Relaxed structures: Pm-3m HoRh(100) on F-43m BAs(100)

4 cells of HoRh(100) on 4 of BAs(100), with [001] along [011]; the film is strained by +0.2% and +0.2% in the plane and −0.1% along its normal. The learned potential PET-MAD placed the film on the substrate, for up to three pairs of terminations. DFT then relaxed up to 6 Å on each side of the interface, with the rest of the substrate held and the rest of the film rigid, and the same atoms of each slab alone.

The interface (40 As, 40 B, 16 Ho and 16 Rh atoms), relaxed in r2SCAN+rVV10:
112
Lattice="6.7606 0 0 0 6.7606 0 0 0 50.4" pbc="T T F"
As 3.379 2.132 6.781
As 3.378 4.646 6.782
B 2.387 1.756 8.519
B 4.371 1.759 8.522
B 2.39 5.006 8.525
B 4.367 5.01 8.526
As 1.796 0.002 9.402
As 4.967 0.004 9.399
As 1.741 3.38 9.537
As 5.02 3.385 9.536
B 0 0.001 10.545
B 0 3.382 10.657
B 3.382 0.001 10.777
B 3.381 3.38 10.839
As 0.001 1.676 11.842
As 0.001 5.089 11.842
As 3.381 1.679 11.947
As 3.381 5.082 11.947
B 1.69 1.69 13.085
B 5.07 1.69 13.085
B 1.69 5.07 13.085
B 5.07 5.07 13.085
As 1.69 0 14.28
As 5.07 0 14.28
As 1.69 3.38 14.28
As 5.07 3.38 14.28
B 0 0 15.476
B 3.38 0 15.476
B 0 3.38 15.476
B 3.38 3.38 15.476
As 0 1.69 16.671
As 3.38 1.69 16.671
As 0 5.07 16.671
As 3.38 5.07 16.671
B 1.69 1.69 17.866
B 5.07 1.69 17.866
B 1.69 5.07 17.866
B 5.07 5.07 17.866
As 1.69 0 19.061
As 5.07 0 19.061
As 1.69 3.38 19.061
As 5.07 3.38 19.061
B 0 0 20.256
B 3.38 0 20.256
B 0 3.38 20.256
B 3.38 3.38 20.256
As 0 1.69 21.451
As 3.38 1.69 21.451
As 0 5.07 21.451
As 3.38 5.07 21.451
B 1.69 1.69 22.646
B 5.07 1.69 22.646
B 1.69 5.07 22.646
B 5.07 5.07 22.646
As 1.69 0 23.841
As 5.07 0 23.841
As 1.69 3.38 23.841
As 5.07 3.38 23.841
B 0 0 25.037
B 3.38 0 25.037
B 0 3.38 25.037
B 3.38 3.38 25.037
As 3.392 1.69 26.238
As 6.754 1.69 26.22
As 3.392 5.071 26.239
As 6.757 5.07 26.219
B 1.669 1.69 27.412
B 5.085 1.687 27.446
B 1.67 5.074 27.413
B 5.087 5.067 27.444
As 1.7 0.002 28.56
As 1.705 3.381 28.555
As 5.103 3.379 28.642
As 5.103 6.756 28.646
B 3.365 3.378 29.73
B 3.36 6.759 29.732
B 6.369 0.028 30.288
B 6.382 3.411 30.265
As 3.579 1.691 31.015
Rh 1.583 3.332 31.045
As 3.583 5.068 31.015
Rh 1.577 6.702 31.053
Rh 6.137 1.718 31.388
Rh 6.131 5.082 31.394
Ho 4.72 0.27 33.399
Ho 1.383 1.451 33.375
Ho 4.709 3.652 33.414
Ho 1.381 4.833 33.379
Rh 6.365 2.423 35.24
Rh 6.367 5.812 35.241
Rh 3.107 2.431 35.281
Rh 3.111 5.804 35.275
Ho 1.354 0.732 36.864
Ho 4.734 0.732 36.864
Ho 1.354 4.112 36.864
Ho 4.734 4.112 36.864
Rh 3.044 2.422 38.55
Rh 6.424 2.422 38.55
Rh 3.044 5.802 38.55
Rh 6.424 5.802 38.55
Ho 1.357 0.735 40.257
Ho 4.738 0.735 40.257
Ho 1.357 4.115 40.257
Ho 4.738 4.115 40.257
Rh 3.041 2.42 42.047
Rh 6.421 2.42 42.047
Rh 3.041 5.801 42.047
Rh 6.421 5.801 42.047
Ho 1.354 0.733 43.625
Ho 4.734 0.733 43.625
Ho 1.354 4.113 43.625
Ho 4.734 4.113 43.625

The strained slab of Pm-3m HoRh(100) alone (16 Ho and 16 Rh atoms), relaxed in r2SCAN+rVV10:
32
Lattice="6.7606 0 0 0 6.7606 0 0 0 25.6" pbc="T T F"
Rh 2.986 2.425 7.192
Rh 6.366 2.425 7.192
Rh 2.986 5.805 7.192
Rh 6.366 5.805 7.192
Ho 1.296 0.735 8.445
Ho 4.676 0.735 8.445
Ho 1.296 4.115 8.445
Ho 4.676 4.115 8.445
Rh 2.986 2.426 10.196
Rh 6.367 2.426 10.196
Rh 2.986 5.806 10.196
Rh 6.367 5.806 10.196
Ho 1.297 0.736 11.793
Ho 4.677 0.736 11.793
Ho 1.297 4.117 11.793
Ho 4.677 4.117 11.793
Rh 2.987 2.426 13.479
Rh 6.367 2.426 13.479
Rh 2.987 5.807 13.479
Rh 6.367 5.807 13.479
Ho 1.301 0.74 15.186
Ho 4.681 0.74 15.186
Ho 1.301 4.12 15.186
Ho 4.681 4.12 15.186
Rh 2.985 2.425 16.977
Rh 6.365 2.425 16.977
Rh 2.985 5.805 16.977
Rh 6.365 5.805 16.977
Ho 1.297 0.737 18.555
Ho 4.678 0.737 18.555
Ho 1.297 4.117 18.555
Ho 4.678 4.117 18.555

The interface (40 As, 40 B, 16 Ho and 16 Rh atoms), relaxed in r2SCAN+rVV10:
112
Lattice="6.7606 0 0 0 6.7606 0 0 0 50.4" pbc="T T F"
As 3.379 2.132 6.783
As 3.378 4.646 6.783
B 2.387 1.756 8.52
B 4.371 1.759 8.523
B 2.39 5.006 8.526
B 4.367 5.01 8.528
As 1.796 0.002 9.404
As 4.967 0.004 9.401
As 1.741 3.38 9.539
As 5.02 3.385 9.538
B 0 0.001 10.547
B 0 3.382 10.659
B 3.382 0.001 10.778
B 3.381 3.38 10.84
As 0.001 1.676 11.843
As 0.001 5.089 11.843
As 3.381 1.679 11.949
As 3.381 5.082 11.949
B 1.69 1.69 13.087
B 5.07 1.69 13.087
B 1.69 5.07 13.087
B 5.07 5.07 13.087
As 1.69 0 14.282
As 5.07 0 14.282
As 1.69 3.38 14.282
As 5.07 3.38 14.282
B 0 0 15.477
B 3.38 0 15.477
B 0 3.38 15.477
B 3.38 3.38 15.477
As 0 1.69 16.672
As 3.38 1.69 16.672
As 0 5.07 16.672
As 3.38 5.07 16.672
B 1.69 1.69 17.867
B 5.07 1.69 17.867
B 1.69 5.07 17.867
B 5.07 5.07 17.867
As 1.69 0 19.062
As 5.07 0 19.062
As 1.69 3.38 19.062
As 5.07 3.38 19.062
B 0 0 20.258
B 3.38 0 20.258
B 0 3.38 20.258
B 3.38 3.38 20.258
As 0 1.69 21.453
As 3.38 1.69 21.453
As 0 5.07 21.453
As 3.38 5.07 21.453
B 1.69 1.69 22.648
B 5.07 1.69 22.648
B 1.69 5.07 22.648
B 5.07 5.07 22.648
As 1.69 0 23.843
As 5.07 0 23.843
As 1.69 3.38 23.843
As 5.07 3.38 23.843
B 0 0 25.038
B 3.38 0 25.038
B 0 3.38 25.038
B 3.38 3.38 25.038
As 0 1.69 26.235
As 0 5.07 26.213
As 3.38 5.07 26.192
As 3.38 1.69 26.298
B 1.719 5.07 27.363
B 5.042 5.071 27.363
B 1.635 1.69 27.489
B 5.125 1.69 27.489
As 1.615 3.451 28.626
As 5.146 3.452 28.626
As 1.615 6.689 28.626
As 5.146 6.689 28.625
B 3.381 3.398 29.685
B 3.38 6.741 29.685
B -0.001 4.142 29.867
B 0 6 29.866
As 3.382 1.689 30.884
As 3.382 5.069 30.919
Ho 1.476 3.399 31.973
Ho 5.285 3.399 31.977
Ho 1.476 6.739 31.973
Ho 5.286 6.739 31.976
Rh 3.381 5.069 33.648
Rh 0.001 1.688 33.723
Rh 3.381 1.688 33.652
Rh 0.001 5.068 33.789
Ho 1.703 0.001 35.36
Ho 5.061 0.001 35.361
Ho 1.703 3.375 35.36
Ho 5.06 3.375 35.361
Rh 0.002 1.688 37.023
Rh 3.382 1.688 37.023
Rh 0.002 5.068 37.023
Rh 3.382 5.068 37.023
Ho 1.692 3.378 38.708
Ho 5.072 3.378 38.708
Ho 1.692 6.758 38.708
Ho 5.072 6.758 38.708
Rh 3.379 1.686 40.347
Rh 6.76 1.686 40.347
Rh 3.379 5.066 40.347
Rh 6.76 5.066 40.347
Ho 1.688 3.372 42.126
Ho 5.068 3.372 42.126
Ho 1.688 6.752 42.126
Ho 5.068 6.752 42.126
Rh 3.377 1.681 43.45
Rh 6.757 1.681 43.45
Rh 3.377 5.061 43.45
Rh 6.757 5.061 43.45

The strained slab of Pm-3m HoRh(100) alone (16 Ho and 16 Rh atoms), relaxed in r2SCAN+rVV10:
32
Lattice="6.7606 0 0 0 6.7606 0 0 0 25.6" pbc="T T F"
Ho 1.693 3.376 7.155
Ho 5.073 3.376 7.155
Ho 1.693 6.756 7.155
Ho 5.073 6.756 7.155
Rh 0.002 1.685 8.653
Rh 3.383 1.685 8.653
Rh 0.002 5.065 8.653
Rh 3.383 5.065 8.653
Ho 1.693 3.376 10.473
Ho 5.073 3.376 10.473
Ho 1.693 6.756 10.473
Ho 5.073 6.756 10.473
Rh 0.002 1.685 12.119
Rh 3.382 1.685 12.119
Rh 0.002 5.065 12.119
Rh 3.382 5.065 12.119
Ho 1.692 3.375 13.805
Ho 5.073 3.375 13.805
Ho 1.692 6.755 13.805
Ho 5.073 6.755 13.805
Rh 0 1.683 15.444
Rh 3.38 1.683 15.444
Rh 0 5.063 15.444
Rh 3.38 5.063 15.444
Ho 1.688 3.369 17.223
Ho 5.069 3.369 17.223
Ho 1.688 6.749 17.223
Ho 5.069 6.749 17.223
Rh 3.378 1.678 18.547
Rh 6.758 1.678 18.547
Rh 3.378 5.059 18.547
Rh 6.758 5.059 18.547

The interface (40 As, 40 B, 16 Ho and 16 Rh atoms), relaxed in r2SCAN+rVV10:
112
Lattice="6.7606 0 0 0 6.7606 0 0 0 50.4" pbc="T T F"
B 3.373 3.38 7.108
B 3.384 0 7.336
As 0.004 2.063 8.007
As 0.002 4.701 8.009
As 3.384 1.738 8.189
As 3.382 5.024 8.189
B 1.58 1.749 9.342
B 5.19 1.747 9.344
B 1.578 5.013 9.344
B 5.188 5.011 9.346
As 1.65 0.001 10.475
As 5.112 0 10.476
As 1.713 3.381 10.583
As 5.05 3.379 10.584
B 0 0 11.714
B 3.38 0 11.667
B 0.001 3.38 11.739
B 3.381 3.38 11.761
As 0 1.69 12.91
As 3.38 1.69 12.91
As 0 5.07 12.91
As 3.38 5.07 12.91
B 1.69 1.69 14.106
B 5.07 1.69 14.106
B 1.69 5.07 14.106
B 5.07 5.07 14.106
As 1.69 0 15.301
As 5.07 0 15.301
As 1.69 3.38 15.301
As 5.07 3.38 15.301
B 0 0 16.496
B 3.38 0 16.496
B 0 3.38 16.496
B 3.38 3.38 16.496
As 0 1.69 17.691
As 3.38 1.69 17.691
As 0 5.07 17.691
As 3.38 5.07 17.691
B 1.69 1.69 18.886
B 5.07 1.69 18.886
B 1.69 5.07 18.886
B 5.07 5.07 18.886
As 1.69 0 20.081
As 5.07 0 20.081
As 1.69 3.38 20.081
As 5.07 3.38 20.081
B 0 0 21.276
B 3.38 0 21.276
B 0 3.38 21.276
B 3.38 3.38 21.276
As 0 1.69 22.471
As 3.38 1.69 22.471
As 0 5.07 22.471
As 3.38 5.07 22.471
B 1.69 1.69 23.666
B 5.07 1.69 23.666
B 1.69 5.07 23.666
B 5.07 5.07 23.666
As 1.69 0 24.862
As 5.07 0 24.862
As 1.69 3.38 24.862
As 5.07 3.38 24.862
B 0.009 3.366 26.044
B 0.009 6.748 26.044
B 3.368 0.016 26.066
B 3.368 3.396 26.065
As 0.016 1.672 27.233
As 0.016 5.051 27.231
As 3.358 1.714 27.27
As 3.357 5.093 27.269
B 5.094 1.677 28.399
B 5.094 5.054 28.397
B 1.657 1.694 28.499
B 1.656 5.074 28.498
As 5.096 3.367 29.584
As 5.098 6.746 29.577
As 1.629 0.012 29.729
As 1.632 3.392 29.731
B 3.426 3.109 30.741
B 3.427 6.489 30.724
Rh 6.607 0.783 31.263
Rh 6.611 4.18 31.26
Rh 3.638 1.377 31.856
Rh 3.635 4.773 31.858
Ho 1.78 3.013 33.07
Ho 1.778 6.391 33.075
Ho 5.319 2.953 33.237
Ho 5.318 6.333 33.254
Rh 0.209 1.295 34.885
Rh 3.518 1.292 34.865
Rh 0.209 4.671 34.886
Rh 3.517 4.668 34.865
Ho 1.856 2.977 36.526
Ho 5.236 2.977 36.526
Ho 1.856 6.357 36.526
Ho 5.236 6.357 36.526
Rh 0.166 1.286 38.211
Rh 3.546 1.286 38.211
Rh 0.166 4.667 38.211
Rh 3.546 4.667 38.211
Ho 1.86 2.98 39.919
Ho 5.24 2.98 39.919
Ho 1.86 6.36 39.919
Ho 5.24 6.36 39.919
Rh 0.163 1.285 41.709
Rh 3.544 1.285 41.709
Rh 0.163 4.665 41.709
Rh 3.544 4.665 41.709
Ho 1.856 2.977 43.287
Ho 5.237 2.977 43.287
Ho 1.856 6.358 43.287
Ho 5.237 6.358 43.287
